Relaxed structures: F-43m ZnSe(100) on P212121 BaSiO3(001)

8 cells of ZnSe(100) on 5 of BaSiO3(001), with [010] along [010]; the film is strained by +1.2% and −1.2% in the plane and +0.1% along its normal. The learned potential PET-MAD placed the film on the substrate, for up to three pairs of terminations. DFT then relaxed up to 6 Å on each side of the interface, with the rest of the substrate held and the rest of the film rigid, and the same atoms of each slab alone.

The interface (30 Ba, 90 O, 56 Se, 30 Si and 56 Zn atoms), relaxed in r2SCAN+rVV10:
262
Lattice="0 5.5765 0 -22.8471 0 0 0 0 50.4" pbc="T T F"
O -19.374 2.272 7.031
O -14.805 2.272 7.031
O -10.235 2.272 7.031
O -5.666 2.272 7.031
O -1.097 2.272 7.031
Ba -21.589 3.793 7.321
Ba -17.02 3.793 7.321
Ba -12.45 3.793 7.321
Ba -7.881 3.793 7.321
Ba -3.311 3.793 7.321
O -19.38 5.154 7.818
O -14.811 5.154 7.818
O -10.241 5.154 7.818
O -5.672 5.154 7.818
O -1.102 5.154 7.818
Si -19.076 1.128 8.087
Si -14.507 1.128 8.087
Si -9.937 1.128 8.087
Si -5.368 1.128 8.087
Si -0.798 1.128 8.087
O -22.007 1.173 8.468
O -17.437 1.173 8.468
O -12.868 1.173 8.468
O -8.299 1.173 8.468
O -3.729 1.173 8.468
O -19.721 1.515 9.597
O -15.151 1.515 9.597
O -10.582 1.515 9.597
O -6.013 1.515 9.597
O -1.443 1.515 9.597
Si -21.345 1.656 9.916
Si -16.775 1.656 9.916
Si -12.206 1.656 9.916
Si -7.636 1.656 9.916
Si -3.067 1.656 9.916
O -21.642 3.227 10.105
O -17.072 3.227 10.105
O -12.503 3.227 10.105
O -7.934 3.227 10.105
O -3.364 3.227 10.105
Ba -19.302 4.535 10.771
Ba -14.733 4.535 10.771
Ba -10.164 4.535 10.771
Ba -5.594 4.535 10.771
Ba -1.025 4.535 10.771
O -21.688 0.664 11.12
O -17.119 0.664 11.12
O -12.549 0.664 11.12
O -7.98 0.664 11.12
O -3.41 0.664 11.12
O -19.436 3.43 13.155
O -14.866 3.43 13.155
O -10.297 3.43 13.155
O -5.727 3.43 13.155
O -1.158 3.43 13.155
Ba -21.793 1.756 13.478
Ba -17.224 1.756 13.478
Ba -12.654 1.756 13.478
Ba -8.085 1.756 13.478
Ba -3.515 1.756 13.478
O -19.449 0.448 14.065
O -14.879 0.448 14.065
O -10.31 0.448 14.065
O -5.74 0.448 14.065
O -1.171 0.448 14.065
Si -19.749 4.471 14.329
Si -15.179 4.471 14.329
Si -10.61 4.471 14.329
Si -6.04 4.471 14.329
Si -1.471 4.471 14.329
O -21.371 4.358 14.697
O -16.802 4.358 14.697
O -12.232 4.358 14.697
O -7.663 4.358 14.697
O -3.093 4.358 14.697
O -19.086 4.007 15.787
O -14.517 4.007 15.787
O -9.948 4.007 15.787
O -5.378 4.007 15.787
O -0.809 4.007 15.787
Si -22.034 3.893 16.155
Si -17.464 3.893 16.155
Si -12.895 3.893 16.155
Si -8.325 3.893 16.155
Si -3.756 3.893 16.155
O -21.733 2.341 16.419
O -17.164 2.341 16.419
O -12.595 2.341 16.419
O -8.025 2.341 16.419
O -3.456 2.341 16.419
Ba -19.508 1.032 17.006
Ba -14.939 1.032 17.006
Ba -10.37 1.032 17.006
Ba -5.8 1.032 17.006
Ba -1.231 1.032 17.006
O -21.72 4.935 17.329
O -17.151 4.935 17.329
O -12.582 4.935 17.329
O -8.012 4.935 17.329
O -3.443 4.935 17.329
O -19.301 2.14 19.322
O -10.264 2.033 19.448
O -14.85 2.075 19.424
O -1.19 2.064 19.353
O -5.602 1.988 19.479
Ba -21.55 3.776 19.644
Ba -7.91 3.745 19.726
Ba -3.309 3.726 19.674
Ba -17.017 3.818 19.659
Ba -12.49 3.812 19.733
O -1.058 5.031 20.226
O -19.334 5.113 20.197
O -5.705 4.969 20.378
O -14.784 5.087 20.449
Si -0.755 1.007 20.469
Si -19.018 1.078 20.483
O -10.247 5.042 20.465
Si -5.335 0.927 20.643
Si -14.539 1.082 20.639
Si -9.955 1.031 20.656
O -21.964 1.167 20.697
O -17.408 1.2 20.895
O -8.323 1.142 21
O -12.911 1.257 20.969
O -3.718 0.893 21.057
O -19.7 1.531 21.919
O -1.355 1.435 21.966
O -5.995 1.398 22.109
O -10.628 1.541 22.105
O -15.221 1.557 22.102
Si -21.338 1.531 22.217
Si -16.855 1.815 22.336
Si -2.956 1.532 22.383
Si -7.615 1.623 22.419
Si -12.258 1.748 22.408
O -17.09 3.398 22.413
O -21.654 3.08 22.471
O -3.312 3.087 22.485
O -7.847 3.193 22.614
O -12.518 3.312 22.621
Ba -0.892 4.321 23.131
O -21.644 0.353 23.221
Ba -19.472 4.417 23.201
Ba -5.428 4.325 23.274
Ba -10.138 4.419 23.349
Ba -14.851 4.523 23.339
O -7.998 0.603 23.607
O -12.684 0.734 23.574
O -17.367 0.956 23.584
O -3.124 0.551 23.66
Zn -18.183 1.293 25.318
Zn -2.27 0.999 25.389
Zn -7.611 1.075 25.456
Zn -12.866 1.169 25.455
Se -20.072 2.549 25.994
Se -14.544 2.6 26.163
Se -8.981 2.764 26.234
Se -3.357 2.881 26.198
Se -0.368 5.38 26.151
Se -17.101 5.038 26.294
Se -5.896 5.348 26.322
Se -11.443 5.173 26.379
Zn -21.634 1.197 27.454
Zn -18.789 3.898 27.637
Zn -15.903 1.113 27.661
Zn -10.208 1.219 27.733
Zn -4.534 1.302 27.691
Zn -13.095 3.915 27.69
Zn -7.411 3.977 27.694
Zn -1.711 3.993 27.657
Se -0.201 2.576 28.972
Se -20.252 5.355 28.96
Se -17.361 2.504 29.068
Se -11.674 2.556 29.124
Se -5.978 2.618 29.116
Se -14.491 5.33 29.096
Se -8.79 5.389 29.121
Se -3.105 5.428 29.078
Zn -21.657 3.972 30.434
Zn -18.834 1.136 30.451
Zn -13.097 1.159 30.504
Zn -7.36 1.189 30.507
Zn -1.622 1.212 30.452
Zn -15.968 3.941 30.469
Zn -10.231 3.975 30.485
Zn -4.497 4.003 30.48
Se -20.226 2.574 31.884
Se -14.514 2.574 31.884
Se -8.802 2.574 31.884
Se -3.091 2.574 31.884
Se -17.37 5.362 31.884
Se -11.658 5.362 31.884
Se -5.946 5.362 31.884
Se -0.235 5.362 31.884
Zn -21.654 1.18 33.297
Zn -15.942 1.18 33.297
Zn -10.23 1.18 33.297
Zn -4.518 1.18 33.297
Zn -18.798 3.968 33.297
Zn -13.086 3.968 33.297
Zn -7.374 3.968 33.297
Zn -1.663 3.968 33.297
Se -17.37 2.574 34.709
Se -11.658 2.574 34.709
Se -5.946 2.574 34.709
Se -0.235 2.574 34.709
Se -20.226 5.362 34.709
Se -14.514 5.362 34.709
Se -8.802 5.362 34.709
Se -3.091 5.362 34.709
Zn -18.798 1.18 36.122
Zn -13.086 1.18 36.122
Zn -7.374 1.18 36.122
Zn -1.663 1.18 36.122
Zn -21.654 3.968 36.122
Zn -15.942 3.968 36.122
Zn -10.23 3.968 36.122
Zn -4.518 3.968 36.122
Se -20.226 2.574 37.535
Se -14.514 2.574 37.535
Se -8.802 2.574 37.535
Se -3.091 2.574 37.535
Se -17.37 5.362 37.535
Se -11.658 5.362 37.535
Se -5.946 5.362 37.535
Se -0.235 5.362 37.535
Zn -21.654 1.18 38.947
Zn -15.942 1.18 38.947
Zn -10.23 1.18 38.947
Zn -4.518 1.18 38.947
Zn -18.798 3.968 38.947
Zn -13.086 3.968 38.947
Zn -7.374 3.968 38.947
Zn -1.663 3.968 38.947
Se -17.364 2.565 40.359
Se -11.652 2.565 40.359
Se -5.94 2.565 40.359
Se -0.229 2.565 40.359
Se -20.231 5.374 40.358
Se -14.519 5.374 40.358
Se -8.807 5.374 40.358
Se -3.096 5.374 40.358
Zn -18.799 1.182 41.795
Zn -13.087 1.182 41.795
Zn -7.375 1.182 41.795
Zn -1.663 1.182 41.795
Zn -21.655 3.97 41.78
Zn -15.943 3.97 41.78
Zn -10.231 3.97 41.78
Zn -4.519 3.97 41.78
Se -20.06 2.753 43.25
Se -14.348 2.753 43.25
Se -8.636 2.753 43.25
Se -2.925 2.753 43.25
Se -17.536 5.189 43.252
Se -11.824 5.189 43.252
Se -6.113 5.189 43.252
Se -0.401 5.189 43.252
Zn -21.652 1.183 43.37
Zn -15.94 1.183 43.37
Zn -10.229 1.183 43.37
Zn -4.517 1.183 43.37

The strained slab of F-43m ZnSe(100) alone (56 Se and 56 Zn atoms), relaxed in r2SCAN+rVV10:
112
Lattice="0 5.5765 0 -22.8471 0 0 0 0 30.72" pbc="T T F"
Zn -18.811 1.174 6.705
Zn -13.098 1.174 6.702
Zn -7.386 1.173 6.703
Zn -1.674 1.175 6.704
Se -20.403 2.744 6.824
Se -14.692 2.743 6.822
Se -8.98 2.743 6.823
Se -3.267 2.746 6.822
Se -17.216 5.18 6.821
Se -11.503 5.18 6.822
Se -5.791 5.18 6.823
Se -0.079 5.181 6.82
Zn -21.663 1.172 8.277
Zn -15.952 1.171 8.277
Zn -10.239 1.171 8.277
Zn -4.527 1.173 8.276
Zn -18.806 3.96 8.292
Zn -13.095 3.96 8.291
Zn -7.383 3.959 8.291
Zn -1.67 3.961 8.289
Se -17.387 2.55 9.715
Se -11.678 2.551 9.715
Se -5.965 2.55 9.716
Se -0.254 2.551 9.716
Se -20.226 5.367 9.715
Se -14.514 5.368 9.715
Se -8.803 5.367 9.715
Se -3.091 5.368 9.716
Zn -18.806 1.169 11.133
Zn -13.095 1.169 11.133
Zn -7.383 1.169 11.133
Zn -1.672 1.17 11.133
Zn -21.662 3.958 11.114
Zn -15.95 3.959 11.113
Zn -10.24 3.958 11.112
Zn -4.527 3.958 11.113
Se -20.237 2.562 12.532
Se -14.525 2.562 12.532
Se -8.813 2.562 12.532
Se -3.102 2.562 12.532
Se -17.381 5.35 12.532
Se -11.669 5.35 12.532
Se -5.958 5.35 12.532
Se -0.246 5.35 12.532
Zn -21.665 1.167 13.945
Zn -15.953 1.167 13.945
Zn -10.241 1.167 13.945
Zn -4.53 1.167 13.945
Zn -18.809 3.956 13.945
Zn -13.097 3.956 13.945
Zn -7.385 3.956 13.945
Zn -1.674 3.956 13.945
Se -17.381 2.562 15.357
Se -11.669 2.562 15.357
Se -5.958 2.562 15.357
Se -0.246 2.562 15.357
Se -20.237 5.35 15.357
Se -14.525 5.35 15.357
Se -8.813 5.35 15.357
Se -3.102 5.35 15.357
Zn -18.809 1.167 16.77
Zn -13.097 1.167 16.77
Zn -7.385 1.167 16.77
Zn -1.674 1.167 16.77
Zn -21.665 3.956 16.77
Zn -15.953 3.956 16.77
Zn -10.241 3.956 16.77
Zn -4.53 3.956 16.77
Se -20.237 2.562 18.183
Se -14.525 2.562 18.183
Se -8.813 2.562 18.183
Se -3.102 2.562 18.183
Se -17.381 5.35 18.183
Se -11.669 5.35 18.183
Se -5.958 5.35 18.183
Se -0.246 5.35 18.183
Zn -21.665 1.167 19.595
Zn -15.953 1.167 19.595
Zn -10.241 1.167 19.595
Zn -4.53 1.167 19.595
Zn -18.809 3.956 19.595
Zn -13.097 3.956 19.595
Zn -7.385 3.956 19.595
Zn -1.674 3.956 19.595
Se -17.375 2.552 21.008
Se -11.663 2.552 21.008
Se -5.952 2.552 21.008
Se -0.24 2.552 21.008
Se -20.242 5.361 21.007
Se -14.53 5.361 21.007
Se -8.819 5.361 21.007
Se -3.107 5.361 21.007
Zn -18.81 1.169 22.443
Zn -13.098 1.169 22.443
Zn -7.386 1.169 22.443
Zn -1.675 1.169 22.443
Zn -21.666 3.958 22.429
Zn -15.954 3.958 22.429
Zn -10.242 3.958 22.429
Zn -4.53 3.958 22.429
Se -20.071 2.74 23.898
Se -14.359 2.74 23.898
Se -8.648 2.74 23.898
Se -2.936 2.74 23.898
Se -17.547 5.177 23.9
Se -11.836 5.177 23.9
Se -6.124 5.177 23.9
Se -0.412 5.177 23.9
Zn -21.663 1.17 24.018
Zn -15.952 1.17 24.018
Zn -10.24 1.17 24.018
Zn -4.528 1.17 24.018

The interface (30 Ba, 90 O, 56 Se, 30 Si and 56 Zn atoms), relaxed in r2SCAN+rVV10:
262
Lattice="0 5.5765 0 -22.8471 0 0 0 0 53.76" pbc="T T F"
O -19.374 2.272 7.352
O -14.805 2.272 7.352
O -10.235 2.272 7.352
O -5.666 2.272 7.352
O -1.097 2.272 7.352
Ba -21.589 3.793 7.643
Ba -17.02 3.793 7.643
Ba -12.45 3.793 7.643
Ba -7.881 3.793 7.643
Ba -3.311 3.793 7.643
O -19.38 5.154 8.139
O -14.811 5.154 8.139
O -10.241 5.154 8.139
O -5.672 5.154 8.139
O -1.102 5.154 8.139
Si -19.076 1.128 8.409
Si -14.507 1.128 8.409
Si -9.937 1.128 8.409
Si -5.368 1.128 8.409
Si -0.798 1.128 8.409
O -22.007 1.173 8.79
O -17.437 1.173 8.79
O -12.868 1.173 8.79
O -8.299 1.173 8.79
O -3.729 1.173 8.79
O -19.721 1.515 9.918
O -15.151 1.515 9.918
O -10.582 1.515 9.918
O -6.013 1.515 9.918
O -1.443 1.515 9.918
Si -21.345 1.656 10.237
Si -16.775 1.656 10.237
Si -12.206 1.656 10.237
Si -7.636 1.656 10.237
Si -3.067 1.656 10.237
O -21.642 3.227 10.427
O -17.072 3.227 10.427
O -12.503 3.227 10.427
O -7.934 3.227 10.427
O -3.364 3.227 10.427
Ba -19.302 4.535 11.093
Ba -14.733 4.535 11.093
Ba -10.164 4.535 11.093
Ba -5.594 4.535 11.093
Ba -1.025 4.535 11.093
O -21.688 0.664 11.442
O -17.119 0.664 11.442
O -12.549 0.664 11.442
O -7.98 0.664 11.442
O -3.41 0.664 11.442
O -19.436 3.43 13.476
O -14.866 3.43 13.476
O -10.297 3.43 13.476
O -5.727 3.43 13.476
O -1.158 3.43 13.476
Ba -21.793 1.756 13.799
Ba -17.224 1.756 13.799
Ba -12.654 1.756 13.799
Ba -8.085 1.756 13.799
Ba -3.515 1.756 13.799
O -19.449 0.448 14.387
O -14.879 0.448 14.387
O -10.31 0.448 14.387
O -5.74 0.448 14.387
O -1.171 0.448 14.387
Si -19.749 4.471 14.65
Si -15.179 4.471 14.65
Si -10.61 4.471 14.65
Si -6.04 4.471 14.65
Si -1.471 4.471 14.65
O -21.371 4.358 15.019
O -16.802 4.358 15.019
O -12.232 4.358 15.019
O -7.663 4.358 15.019
O -3.093 4.358 15.019
O -19.086 4.007 16.108
O -14.517 4.007 16.108
O -9.948 4.007 16.108
O -5.378 4.007 16.108
O -0.809 4.007 16.108
Si -22.034 3.893 16.477
Si -17.464 3.893 16.477
Si -12.895 3.893 16.477
Si -8.325 3.893 16.477
Si -3.756 3.893 16.477
O -21.733 2.341 16.74
O -17.164 2.341 16.74
O -12.595 2.341 16.74
O -8.025 2.341 16.74
O -3.456 2.341 16.74
Ba -19.508 1.032 17.328
Ba -14.939 1.032 17.328
Ba -10.37 1.032 17.328
Ba -5.8 1.032 17.328
Ba -1.231 1.032 17.328
O -21.72 4.935 17.651
O -17.151 4.935 17.651
O -12.582 4.935 17.651
O -8.012 4.935 17.651
O -3.443 4.935 17.651
O -19.38 2.139 19.693
O -14.817 2.123 19.684
O -10.235 2.124 19.685
O -5.657 2.145 19.694
O -1.093 2.156 19.696
Ba -21.582 3.83 20.033
Ba -17.017 3.818 20.025
Ba -12.44 3.809 20.012
Ba -7.862 3.815 20.017
Ba -3.296 3.828 20.029
O -19.356 5.142 20.694
O -14.783 5.119 20.684
O -10.209 5.119 20.677
O -5.636 5.146 20.682
O -1.075 5.161 20.687
Si -19.05 1.133 20.892
Si -14.478 1.11 20.875
Si -9.904 1.11 20.875
Si -5.337 1.136 20.893
Si -0.772 1.151 20.898
O -12.848 1.235 21.187
O -8.282 1.235 21.212
O -21.998 1.272 21.247
O -17.422 1.253 21.217
O -3.72 1.263 21.253
O -19.705 1.625 22.342
O -15.127 1.594 22.329
O -10.569 1.582 22.327
O -6.015 1.607 22.341
O -1.441 1.636 22.346
Si -21.339 1.688 22.741
Si -16.763 1.657 22.709
Si -12.208 1.653 22.682
Si -7.653 1.693 22.704
Si -3.074 1.709 22.744
O -12.501 3.217 22.902
O -7.948 3.261 22.884
O -3.381 3.271 22.949
O -21.647 3.244 22.983
O -17.063 3.214 22.959
Ba -14.718 4.541 23.465
Ba -19.3 4.569 23.473
Ba -10.153 4.562 23.451
Ba -5.585 4.618 23.455
Ba -1.025 4.616 23.462
O -17.056 0.535 23.796
O -12.527 0.549 23.779
O -21.621 0.57 23.834
O -7.978 0.615 23.827
O -3.368 0.612 23.857
Se -17.942 2.643 26.133
Se -6.682 2.708 26.14
Se -12.424 2.861 26.103
Se -0.711 2.523 26.17
Zn -2.162 1.835 27.806
Zn -7.869 1.805 27.874
Zn -19.257 1.874 27.853
Zn -13.514 1.872 27.869
Zn -22.824 3.896 27.863
Zn -17.167 3.94 27.864
Zn -5.719 3.882 27.864
Zn -11.469 3.95 27.885
Se -18.199 0.087 29.208
Se -12.481 0.114 29.229
Se -6.762 0.062 29.198
Se -1.064 0.051 29.169
Se -21.009 2.882 29.193
Se -15.317 2.896 29.163
Se -9.624 2.889 29.162
Se -3.883 2.869 29.16
Zn -22.426 1.422 30.572
Zn -5.282 1.433 30.593
Zn -16.702 1.457 30.586
Zn -10.995 1.468 30.62
Zn -19.603 4.266 30.642
Zn -13.92 4.271 30.623
Zn -8.196 4.257 30.62
Zn -2.462 4.251 30.621
Se -21.028 0.073 32.035
Se -15.318 0.081 32.037
Se -9.597 0.072 32.034
Se -3.881 0.063 32.028
Se -18.152 2.849 32.014
Se -6.732 2.848 32.001
Se -1.015 2.837 32.002
Se -12.455 2.868 32.013
Zn -19.592 1.463 33.428
Zn -13.88 1.463 33.428
Zn -8.168 1.463 33.428
Zn -2.456 1.463 33.428
Zn -22.448 4.251 33.428
Zn -16.736 4.251 33.428
Zn -11.024 4.251 33.428
Zn -5.312 4.251 33.428
Se -18.164 0.069 34.841
Se -12.452 0.069 34.841
Se -6.74 0.069 34.841
Se -1.028 0.069 34.841
Se -21.02 2.857 34.841
Se -15.308 2.857 34.841
Se -9.596 2.857 34.841
Se -3.884 2.857 34.841
Zn -22.448 1.463 36.254
Zn -16.736 1.463 36.254
Zn -11.024 1.463 36.254
Zn -5.312 1.463 36.254
Zn -19.592 4.251 36.254
Zn -13.88 4.251 36.254
Zn -8.168 4.251 36.254
Zn -2.456 4.251 36.254
Se -21.02 0.069 37.666
Se -15.308 0.069 37.666
Se -9.596 0.069 37.666
Se -3.884 0.069 37.666
Se -18.164 2.857 37.666
Se -12.452 2.857 37.666
Se -6.74 2.857 37.666
Se -1.028 2.857 37.666
Zn -19.592 1.463 39.079
Zn -13.88 1.463 39.079
Zn -8.168 1.463 39.079
Zn -2.456 1.463 39.079
Zn -22.448 4.251 39.079
Zn -16.736 4.251 39.079
Zn -11.024 4.251 39.079
Zn -5.312 4.251 39.079
Se -18.164 0.069 40.491
Se -12.452 0.069 40.491
Se -6.74 0.069 40.491
Se -1.028 0.069 40.491
Se -21.02 2.857 40.491
Se -15.308 2.857 40.491
Se -9.596 2.857 40.491
Se -3.884 2.857 40.491
Zn -22.466 1.451 41.901
Zn -16.754 1.451 41.901
Zn -11.042 1.451 41.901
Zn -5.33 1.451 41.901
Zn -19.575 4.263 41.899
Zn -13.864 4.263 41.899
Zn -8.152 4.263 41.899
Zn -2.44 4.263 41.899
Se -21.019 0.072 43.319
Se -15.307 0.072 43.319
Se -9.596 0.072 43.319
Se -3.884 0.072 43.319
Se -18.165 2.858 43.342
Se -12.453 2.858 43.342
Se -6.741 2.858 43.342
Se -1.029 2.858 43.342
Zn -22.1 3.909 44.65
Zn -16.388 3.909 44.65
Zn -10.676 3.909 44.65
Zn -4.964 3.909 44.65
Zn -19.945 1.814 44.651
Zn -14.233 1.814 44.651
Zn -8.522 1.814 44.651
Zn -2.81 1.814 44.651
Se -21.022 2.864 46.377
Se -15.31 2.864 46.377
Se -9.598 2.864 46.377
Se -3.887 2.864 46.377

The strained slab of F-43m ZnSe(100) alone (56 Se and 56 Zn atoms), relaxed in r2SCAN+rVV10:
112
Lattice="0 5.5765 0 -22.8471 0 0 0 0 33.6" pbc="T T F"
Se -18.163 2.871 6.679
Se -12.451 2.87 6.68
Se -6.74 2.871 6.682
Se -1.027 2.871 6.681
Zn -19.238 1.824 8.405
Zn -13.527 1.823 8.406
Zn -7.815 1.823 8.407
Zn -2.103 1.823 8.406
Zn -22.797 3.915 8.409
Zn -17.087 3.914 8.409
Zn -11.374 3.914 8.409
Zn -5.662 3.913 8.41
Se -18.166 0.079 9.739
Se -12.455 0.078 9.739
Se -6.743 0.077 9.74
Se -1.03 0.078 9.739
Se -21.018 2.866 9.718
Se -15.308 2.865 9.718
Se -9.597 2.865 9.719
Se -3.883 2.865 9.719
Zn -22.425 1.453 11.156
Zn -16.713 1.452 11.156
Zn -11.002 1.452 11.156
Zn -5.29 1.452 11.156
Zn -19.614 4.276 11.159
Zn -13.903 4.275 11.159
Zn -8.192 4.275 11.159
Zn -2.479 4.276 11.159
Se -21.021 0.076 12.579
Se -15.309 0.075 12.579
Se -9.598 0.075 12.579
Se -3.886 0.076 12.579
Se -18.164 2.864 12.551
Se -12.453 2.864 12.551
Se -6.741 2.864 12.55
Se -1.029 2.863 12.55
Zn -19.593 1.469 13.973
Zn -13.881 1.469 13.973
Zn -8.17 1.469 13.973
Zn -2.458 1.469 13.973
Zn -22.449 4.258 13.973
Zn -16.737 4.258 13.973
Zn -11.025 4.258 13.973
Zn -5.314 4.258 13.973
Se -18.165 0.075 15.385
Se -12.453 0.075 15.385
Se -6.742 0.075 15.385
Se -1.03 0.075 15.385
Se -21.021 2.864 15.385
Se -15.309 2.864 15.385
Se -9.598 2.864 15.385
Se -3.886 2.864 15.385
Zn -22.449 1.469 16.798
Zn -16.737 1.469 16.798
Zn -11.025 1.469 16.798
Zn -5.314 1.469 16.798
Zn -19.593 4.258 16.798
Zn -13.881 4.258 16.798
Zn -8.17 4.258 16.798
Zn -2.458 4.258 16.798
Se -21.021 0.075 18.21
Se -15.309 0.075 18.21
Se -9.598 0.075 18.21
Se -3.886 0.075 18.21
Se -18.165 2.864 18.21
Se -12.453 2.864 18.21
Se -6.742 2.864 18.21
Se -1.03 2.864 18.21
Zn -19.593 1.469 19.623
Zn -13.881 1.469 19.623
Zn -8.17 1.469 19.623
Zn -2.458 1.469 19.623
Zn -22.449 4.258 19.623
Zn -16.737 4.258 19.623
Zn -11.025 4.258 19.623
Zn -5.314 4.258 19.623
Se -18.165 0.075 21.035
Se -12.453 0.075 21.035
Se -6.742 0.075 21.035
Se -1.03 0.075 21.035
Se -21.021 2.864 21.035
Se -15.309 2.864 21.035
Se -9.598 2.864 21.035
Se -3.886 2.864 21.035
Zn -22.467 1.458 22.445
Zn -16.755 1.458 22.445
Zn -11.044 1.458 22.445
Zn -5.332 1.458 22.445
Zn -19.577 4.27 22.443
Zn -13.865 4.27 22.443
Zn -8.153 4.27 22.443
Zn -2.441 4.27 22.443
Se -21.021 0.078 23.862
Se -15.309 0.078 23.862
Se -9.597 0.078 23.862
Se -3.885 0.078 23.862
Se -18.166 2.865 23.886
Se -12.454 2.865 23.886
Se -6.742 2.865 23.886
Se -1.03 2.865 23.886
Zn -19.947 1.821 25.195
Zn -14.235 1.821 25.195
Zn -8.523 1.821 25.195
Zn -2.811 1.821 25.195
Zn -22.101 3.915 25.194
Zn -16.389 3.915 25.194
Zn -10.678 3.915 25.194
Zn -4.966 3.915 25.194
Se -21.023 2.87 26.921
Se -15.312 2.87 26.921
Se -9.6 2.87 26.921
Se -3.888 2.87 26.921
